Relaxed structures: amorphous In38Sn36Al18Hf8 oxide

A learned potential made each cell by melting and quenching, and DFT then relaxed it at 0 K.

A cell of the glass, with its volume free (Al6Hf3In14O62Sn13), relaxed in r2SCAN+rVV10:
98
Lattice="10.7042 0 0 0 10.7042 0 0 0 10.7042" pbc="T T T"
O 4.938 7.692 0.225
O 6.51 0.454 0.321
Al 6.373 2.252 0.536
Sn 3.719 3.685 0.713
O 5.713 4.023 0.702
O 1.202 10.177 0.821
O 1.583 4.614 0.938
O 10.031 8.205 0.89
O 4.001 10.103 0.946
O 9.988 1.647 1.206
O 2.732 2.046 1.206
In 5.723 6.021 1.211
O 2.238 7.64 1.209
Sn 9.842 10.232 1.332
Hf 5.953 9.428 1.439
In 10.595 3.599 1.72
In 8.803 6.783 1.676
O 8.797 4.617 1.968
O 3.851 5.263 2.063
O 6.771 7.551 2.142
O 8.013 9.943 2.199
O 6.774 2.279 2.317
Sn 2.643 9.357 2.278
Sn 2.083 6.153 2.508
O 5.63 0.069 2.949
Al 2.588 1.949 2.95
O 4.392 8.635 3.111
O 1.072 2.854 3.235
O 0.226 5.822 3.216
O 6.274 5.137 3.32
O 10.4 10.003 3.313
Sn 7.689 3.706 3.369
O 2.343 0.299 3.484
O 4.141 2.635 3.498
O 8.845 7.488 3.665
Al 5.684 1.649 3.761
O 1.796 7.974 3.774
Sn 8.478 9.742 4.164
In 6.736 7.016 4.268
O 2.51 5.351 4.444
Al 5.089 9.768 4.389
In 4.468 4.484 4.46
In 0.502 0.748 4.647
Sn 10.645 7.483 4.617
O 9.174 3.829 4.735
O 6.655 2.79 4.845
O 6.7 9.022 4.774
In 0.686 4.285 4.936
O 8.939 0.838 5.003
O 5.314 0.68 5.241
O 4.864 6.508 5.233
O 1.332 2.487 5.632
In 3.07 7.507 5.648
O 9.557 8.841 5.65
O 4.037 9.286 5.791
O 10.026 5.893 5.899
O 7.204 5.783 5.963
Al 8.632 4.821 6.137
O 1.154 7.494 6.309
In 7.77 1.766 6.512
O 1.03 10.653 6.519
O 4.527 4.134 6.598
In 4.503 0.174 7.025
Sn 5.517 5.912 7.134
O 8.403 3.665 7.426
In 9.943 10.002 7.366
In 1.244 1.813 7.514
O 7.856 10.414 7.452
O 0.765 4.578 7.618
Sn 0.061 6.584 7.746
O 3.76 6.864 7.721
O 6.098 1.692 7.846
O 9.845 1.432 7.913
O 3.283 1.516 8.089
Hf 4.739 3.069 8.344
O 6.242 7.407 8.29
O 8.784 6.229 8.399
O 10.305 8.403 8.599
O 6.096 4.621 8.665
O 5.206 9.976 8.762
Sn 4.357 8.186 9.116
O 2.656 9.316 9.247
Sn 8.049 4.489 9.295
Al 7.664 7.344 9.337
Sn 7.149 10.499 9.275
O 3.295 4.225 9.513
O 1.099 6.426 9.477
O 1.133 2.287 9.606
Sn 1.271 4.436 9.555
Hf 9.76 1.918 9.879
O 7.775 2.636 10.109
O 9.96 4.059 10.132
O 9.201 10.69 10.09
In 3.054 0.589 10.253
O 4.749 2.135 10.272
In 1.013 8.372 10.266
O 7.347 8.775 10.281
O 7.615 6.057 10.63

A cell of the glass, with its volume free (Al7Hf3In13O62Sn13), relaxed in r2SCAN+rVV10:
98
Lattice="10.6293 0 0 0 10.6293 0 0 0 10.6293" pbc="T T T"
O 4.845 5.129 0.092
O 9.807 5.364 0.114
O 5.665 8.403 0.173
In 2.798 8.558 0.364
O 1.895 4.979 0.555
O 0.746 7.987 0.695
O 10.032 0.109 0.801
O 6.113 1.773 0.789
O 1.668 1.787 0.91
O 7.539 6.171 0.929
Hf 5.525 10.393 0.94
Al 10.517 1.908 1.196
In 5.513 6.644 1.335
Sn 2.711 3.375 1.432
Sn 0.534 6.166 1.441
O 8.562 2.037 1.508
O 3.585 10.017 1.572
Sn 8.562 4.369 1.666
O 7.349 9.71 1.794
O 3.581 7.16 1.882
O 10.443 3.655 2.131
In 8.305 7.825 2.069
O 4.378 3.164 2.42
Sn 8.854 0.196 2.51
O 9.498 6.134 2.68
O 6.967 4.2 2.829
O 5.322 0.382 2.913
In 6.349 2.185 2.948
O 10.578 1.204 3.122
O 1.381 6.485 3.241
O 6.532 7.057 3.203
O 9.614 9.093 3.22
O 2.095 3.401 3.382
Al 3.744 10.274 3.407
O 2.206 9.274 3.726
Sn 3.076 7.387 3.888
O 7.839 1.095 4.025
Al 3.687 2.917 4.123
Hf 0.215 3.077 4.137
O 4.566 8.793 4.187
O 3.301 1.11 4.435
In 6.049 5.131 4.537
O 3.865 5.514 4.478
Al 6.147 8.159 4.535
In 10.454 6.473 4.626
In 0.458 9.971 4.55
O 5.412 3.001 4.699
O 9.096 3.789 4.725
O 7.46 9.081 5.128
O 0.796 4.748 5.445
Al 7.731 0.123 5.451
O 0.69 1.671 5.569
O 5.918 6.901 5.728
O 0.184 8.202 5.732
O 8.721 6.416 5.771
O 3.21 3.25 5.917
O 2.533 7.169 6.062
O 9.403 10.53 6.053
Sn 2.583 1.338 6.339
Sn 2.645 5.145 6.267
O 6.746 4.417 6.479
Sn 8.708 4.543 6.533
O 1.737 10.158 6.628
O 6.672 0.727 6.679
In 5.711 2.644 6.75
In 8.922 8.322 6.752
Sn 10.345 1.148 7.35
O 4.226 1.246 7.433
O 9.404 2.895 7.533
O 4.291 5.46 7.631
Sn 5.5 7.118 7.611
Hf 1.817 8.399 7.565
O 4.414 8.832 7.605
O 7.075 8.704 7.867
O 1.491 1.844 8.076
O 1.661 4.902 8.106
Sn 5.547 10.458 8.154
O 9.056 5.381 8.334
O 10.536 8.256 8.267
O 9.431 0.168 8.806
O 6.364 2.361 8.753
In 10.627 4.115 9.036
O 6.729 6.642 9.141
O 2.752 7.416 9.216
In 3.165 5.385 9.467
O 1.657 9.825 9.524
In 2.571 1.109 9.728
Al 7.121 8.501 9.703
O 4.365 0.079 9.823
Al 8.12 5.721 9.846
O 6.905 10.384 9.765
In 8.166 1.606 9.929
Sn 10.338 9.317 10.025
O 3.572 3.027 10.121
O 10.122 2.511 10.157
Sn 5.613 3.334 10.318
O 7.6 3.98 10.424
O 8.697 8.197 10.44

A cell of the glass, with its volume free (Al6Hf3In14O62Sn13), relaxed in r2SCAN+rVV10:
98
Lattice="10.575 0 0 0 10.575 0 0 0 10.575" pbc="T T T"
O 7.493 7.71 -0.001
Sn 5.081 3.478 0.128
In 8.302 3.617 0.054
O 1.727 7.185 0.363
O 9.753 2.157 0.647
O 6.603 2.365 0.829
O 1.171 4.78 0.877
In 3.063 5.613 1.071
O 7.198 10.228 1.125
O 5.858 5.101 1.16
O 10.034 9.878 1.24
O 3.508 3.132 1.306
O 2.388 9.658 1.439
O 4.705 0.216 1.522
O 9.886 6.844 1.456
O 4.541 7.264 1.459
In 8.262 8.474 1.696
Sn 0.273 3.37 1.918
O 9.096 4.337 1.911
In 0.783 8.288 2.02
In 2.987 1.313 2.237
Sn 6.492 1.122 2.365
Sn 3.993 8.921 2.49
O 0.965 1.62 2.574
O 7.603 6.684 2.74
Sn 5.662 6.217 2.892
Al 9.105 5.768 2.999
O 8.293 1.687 3.071
In 9.861 0.424 3.215
O 3.587 5.333 3.187
O 2.387 7.666 3.322
O 0.919 4.144 3.685
O 8.226 9.253 3.688
O 6.101 2.7 3.819
O 5.339 8.101 3.766
O 3.186 10.232 3.797
O 0.239 9.328 3.908
O 5.929 0.037 3.954
O 10.337 6.711 4.024
O 3.288 2.116 4.292
Hf 1.845 5.878 4.275
O 8.803 4.654 4.492
O 5.862 5.288 4.611
In 4.434 3.804 4.708
Al 6.616 9.035 4.651
Hf 7.928 2.782 4.784
O 9.877 1.733 5.095
In 1.916 9.015 5.104
Sn 4.401 0.535 5.221
Sn 9.329 8.231 5.21
In 1.225 2.8 5.35
O 7.382 7.617 5.49
O 2.633 4.523 5.741
O 1.871 7.005 5.892
O 7.151 1.62 6.244
Al 9.191 4.978 6.215
O 5.779 9.731 6.19
O 3.338 9.761 6.319
O 8.516 9.932 6.261
In 6.363 6.016 6.502
O 0.264 8.986 6.506
O 1.61 1.164 6.637
O 7.661 4.118 6.649
O 10.548 4.014 6.709
O 9.563 6.67 6.697
O 4.484 1.779 6.751
In 10.152 0.522 6.966
O 4.984 4.284 6.982
O 4.473 6.772 7.182
Al 7.114 10.559 7.166
Sn 0.795 7.301 7.605
Hf 6.21 2.773 7.733
Sn 4.426 8.71 7.665
Sn 3.268 5.009 7.771
Sn 2.95 1.435 8.223
O 2.388 8.303 8.237
O 7.195 6.467 8.348
O 6.758 9.167 8.326
O 2.136 3.277 8.371
Al 0.355 3.721 8.431
O 1.452 5.6 8.436
O 6.865 1.054 8.635
O 10.148 2.002 8.555
Sn 8.358 8.056 8.815
O 9.381 9.934 8.84
O 4.089 10.436 8.83
O 4.568 2.42 9.122
O 10.2 7.381 9.288
O 6.689 3.966 9.381
O 9.916 4.64 9.636
O 1.666 0.459 9.678
O 4.711 8.294 9.709
O 4.079 5.203 9.752
In 5.836 6.523 10.022
In 5.932 10.309 10.032
Sn 10.277 0.588 10.122
In 2.642 9.069 10.069
Al 0.187 6.092 10.519

A cell of the glass, with its volume free (Al7Hf3In13O62Sn13), relaxed in r2SCAN+rVV10:
98
Lattice="10.6782 0 0 0 10.6782 0 0 0 10.6782" pbc="T T T"
O 0.248 0.873 0.068
Al 3.346 9.126 0.112
In 7.446 1.993 0.223
Sn 3.803 1.601 0.344
Sn 10.646 2.83 0.363
O 6.627 9.015 0.355
In 2.468 4.916 0.457
O 8.398 0.101 0.785
Hf 0.475 7.741 0.769
O 6.911 6.459 0.928
O 3.916 7.59 0.85
O 9.257 4.133 1.01
O 4.002 10.375 1.205
O 1.562 3.363 1.567
Sn 10.33 0.271 2.003
O 4.085 5.162 1.962
O 1.479 6.316 2.024
O 9.521 6.504 1.967
O 10.265 9.013 2.053
O 9.856 2.16 2.22
O 3.979 2.338 2.169
O 7.187 2.607 2.164
In 7.126 9.678 2.238
O 1.592 0.593 2.462
Al 7.812 6.502 2.459
In 5.498 3.798 2.634
Al 8.775 3.558 2.802
Sn 3.465 6.894 2.754
O 2.361 8.656 2.958
Al 0.096 6.001 3.143
O 7.397 4.971 3.199
Sn 2.125 2.31 3.286
Sn 3.896 9.993 3.317
O 5.822 0.017 3.424
O 7.602 7.931 3.452
O 4.912 8.133 3.475
O 8.655 10.595 3.468
O 10.32 4.43 3.668
O 0.056 7.276 4.319
O 3.293 0.859 4.463
In 7.321 1.263 4.477
O 5.776 2.892 4.519
O 2.516 6.533 4.538
In 9.354 8.866 4.484
O 8.477 2.997 4.564
O 3.152 3.564 4.592
Al 1.576 8.228 4.613
O 0.939 1.852 4.941
O 0.482 9.67 5.023
In 6.168 7.458 5.106
O 5.13 5.621 5.18
In 10.454 3.433 5.505
In 6.983 4.336 5.459
O 2.892 9.159 5.491
Sn 4.348 2.176 5.728
Sn 3.229 5.194 5.906
O 7.771 6.141 5.907
Hf 1.711 0.167 6.104
O 5.856 0.884 6.12
O 8.002 8.628 6.13
O 8.435 0.462 6.247
O 1.4 4.307 6.745
O 5.412 8.668 6.652
O 3.141 1.36 7.022
Sn 6.793 10.062 7.009
O 9.353 3.033 7.178
O 4.156 3.757 7.173
O 10.544 7.3 7.184
O 2.835 6.488 7.394
Sn 8.643 7.084 7.407
O 6.795 3.693 7.461
In 3.459 8.463 7.471
O 0.656 1.181 7.766
Sn 9.334 1.084 7.907
O 1.844 9.701 7.857
In 0.886 5.836 8.192
In 2.163 2.723 8.281
Al 8.311 3.77 8.423
O 9.106 5.389 8.562
O 7.427 0.123 8.742
O 7.354 7.893 8.769
O 9.944 10.035 8.874
Hf 5.366 3.944 8.954
O 5.105 5.842 9.283
Al 1.083 10.538 9.314
O 4.357 8.812 9.359
O 8.983 2.358 9.51
O 0.872 3.828 9.545
O 2.588 0.954 9.651
O 7.193 4.092 9.9
Sn 8.346 9.366 9.934
O 3.531 3.523 9.956
O 5.537 2.026 10.103
O 1.377 6.387 10.126
Sn 5.628 7.435 10.275
O 9.505 7.7 10.301
In 8.581 5.725 10.574
O 1.595 9.193 10.56

A cell of the glass, with its volume free (Al6Hf3In14O62Sn13), relaxed in r2SCAN+rVV10:
98
Lattice="10.6712 0 0 0 10.6712 0 0 0 10.6712" pbc="T T T"
O 9.277 5.033 0.035
O 3.594 8.897 0.092
Al 2.936 4.488 0.428
O 4.584 1.064 0.477
O 6.36 5.945 0.529
O 3.215 6.203 0.536
O 8.624 7.847 0.489
O 1.16 4.21 0.597
O 6.062 8.582 0.813
O 0.416 7.126 1.012
In 2.539 1.707 1.407
In 9.346 1.793 1.389
In 5.847 2.548 1.475
Sn 9.894 8.996 1.539
Sn 4.619 9.753 1.558
O 7.333 1.092 1.674
O 3.673 3.474 1.741
Sn 10.325 5.219 1.738
Sn 7.195 7.256 1.846
O 0.739 1.662 2.312
In 2.171 7.23 2.252
O 9.284 3.581 2.443
O 9.435 0.111 2.647
O 3.258 0.165 2.604
O 0.886 9.137 2.654
O 8.617 5.983 2.773
O 3.824 8.252 2.786
O 6.29 4.029 2.882
O 8.184 8.791 2.934
Al 7.548 10.579 2.998
O 0.912 5.75 3.221
O 5.787 10.096 3.204
Al 7.947 4.383 3.334
Sn 0.556 0.225 3.689
O 6.42 6.959 3.68
O 5.023 1.96 3.803
In 4.185 3.899 3.884
O 3.349 5.766 4.013
Sn 4.236 0.149 4.441
O 7.683 0.84 4.511
In 4.618 7.406 4.514
In 8.096 7.666 4.84
O 2.201 0.449 4.914
O 2.218 3.325 4.938
O 7.997 3.661 4.956
Sn 1.606 5.278 5.126
O 10.198 9.843 5.084
Sn 6.464 2.304 5.328
O 10.313 1.693 5.404
O 9.964 7.345 5.596
O 4.362 9.193 5.658
O 5.234 3.808 5.827
O 2.002 7.261 5.837
O 10.512 4.786 5.926
Sn 8.775 0.168 6.088
O 5.326 0.805 6.113
Hf 1.614 1.822 6.341
O 7.509 6.293 6.28
O 7.411 9.297 6.28
Sn 9.391 3.249 6.421
O 4.815 6.709 6.462
In 0.604 8.732 6.498
O 7.861 1.906 6.889
O 2.82 5.079 7.054
Al 3.179 6.794 7.083
In 9.415 6.252 7.318
Sn 5.602 9.819 7.302
O 1.269 10.635 7.395
O 3.143 2.303 7.469
Al 6.304 6.664 7.505
Sn 4.397 3.97 7.671
O 0.263 2.497 7.785
O 9.282 0.049 8.015
O 8.676 4.191 8.127
O 10.096 8.151 8.239
O 5.55 2.363 8.41
O 5.607 8.097 8.414
O 3.953 10.415 8.44
O 0.452 5.647 8.545
O 2.758 7.687 8.521
O 5.671 5.312 8.562
O 7.772 6.818 8.767
O 6.811 10.418 8.897
In 7.535 1.699 9.04
Hf 0.236 0.443 9.172
Al 2.868 9.306 9.241
Sn 3.881 1.605 9.256
In 8.286 8.904 9.265
In 0 3.864 9.431
In 0.81 7.319 9.624
O 3.581 3.687 9.672
Hf 7.497 5.007 9.792
O 1.227 9.428 9.811
O 9.679 2.054 10.028
O 1.986 1.349 10.055
In 4.854 7.207 10.253
O 7.049 3.152 10.497
O 9.613 10.226 10.624

A cell of the glass, with its volume free (Al7Hf3In15O65Sn13), relaxed in r2SCAN+rVV10:
103
Lattice="10.7906 0 0 0 10.7906 0 0 0 10.7906" pbc="T T T"
O 0.286 7.566 0.068
O 9.59 5.461 0.249
O 4.067 0.656 0.29
O 10.042 10.044 0.319
In 8.072 4.088 0.513
In 5.073 2.504 0.633
O 7.055 10.422 0.598
O 6.4 5.325 0.825
O 1.119 4.832 0.995
O 7.04 2.455 1.338
O 3.977 8.759 1.319
O 1.386 0.886 1.391
Sn 3.119 5.054 1.512
O 9.583 1.62 1.636
In 6.045 8.826 1.665
In 0.139 6.534 1.828
In 0.652 2.865 1.892
Hf 2.932 10.318 1.932
Sn 10.529 10.583 2.206
O 4.785 3.755 2.337
Sn 7.614 0.81 2.361
O 4.288 6.35 2.634
O 2.382 3.624 2.812
O 1.242 9.378 2.802
Sn 6.089 5.529 2.902
O 8.732 9.908 2.877
O 3.635 1.168 2.957
O 6.814 7.482 3.067
O 6.061 10.528 3.118
O 1.815 6.265 3.229
O 9.5 6.562 3.255
O 7.685 4.508 3.562
Al 3.841 2.836 3.667
O 3.646 9.366 3.705
O 10.57 3.893 3.788
O 0.295 0.816 3.919
O 8.04 1.85 4.054
In 3.435 7.391 4.32
Hf 8.523 8.243 4.289
Al 9.213 5.205 4.423
Sn 4.6 0.135 4.53
Sn 1.542 4.745 4.552
O 5.155 2.076 4.742
O 5.284 4.619 4.691
O 10.28 8.724 4.789
Sn 1.047 9.915 4.906
In 9.965 2.165 5.142
Hf 6.859 3.143 5.094
O 2.737 3.231 5.097
O 2.725 0.395 5.508
O 8.343 6.5 5.473
O 0.205 5.67 5.765
O 2.115 8.239 5.767
O 7.544 9.327 5.824
O 8.853 3.959 5.863
O 2.826 5.789 5.91
O 5.059 7.145 5.867
O 9.441 0.431 6.129
O 4.89 10.047 6.291
Sn 4.708 5.212 6.593
O 7.088 1.69 6.668
Al 7.903 0.087 6.891
In 2.572 2.196 6.853
O 6.591 4.361 6.856
Sn 6.021 8.543 6.942
O 0.825 10.091 6.872
O 0.472 2.141 7.011
Sn 1.284 6.695 7.149
Sn 8.263 5.606 7.243
In 2.839 9.729 7.257
Al 10.564 0.519 7.541
O 3.801 3.738 7.726
O 7.094 7.163 7.936
O 6.815 10.012 8.219
O 3.287 0.842 8.323
In 7.37 2.802 8.381
O 9.953 5.987 8.359
O 8.897 0.548 8.519
O 1.742 5.196 8.539
O 4.728 5.928 8.598
O 1.817 8.074 8.584
O 4.332 9.044 8.574
O 9.857 8.59 8.925
O 0.586 0.173 9.153
In 5.166 0.173 9.204
Al 3.4 4.835 9.208
O 7.501 4.867 9.155
O 5.904 2.054 9.54
O 9.046 3.048 9.691
In 0.171 4.461 9.708
Sn 6.42 6.427 9.806
In 8.192 9.517 9.831
Al 9.64 7.034 9.895
Al 0.509 9.162 9.876
In 2.209 1.11 10.119
Sn 3.482 8.125 10.213
In 9.889 1.265 10.286
O 0.779 2.621 10.417
O 8.044 7.504 10.5
O 5.55 8.02 10.487
O 3.528 3.734 10.644
O 3.215 6.21 10.63
O 2.119 9.591 10.688
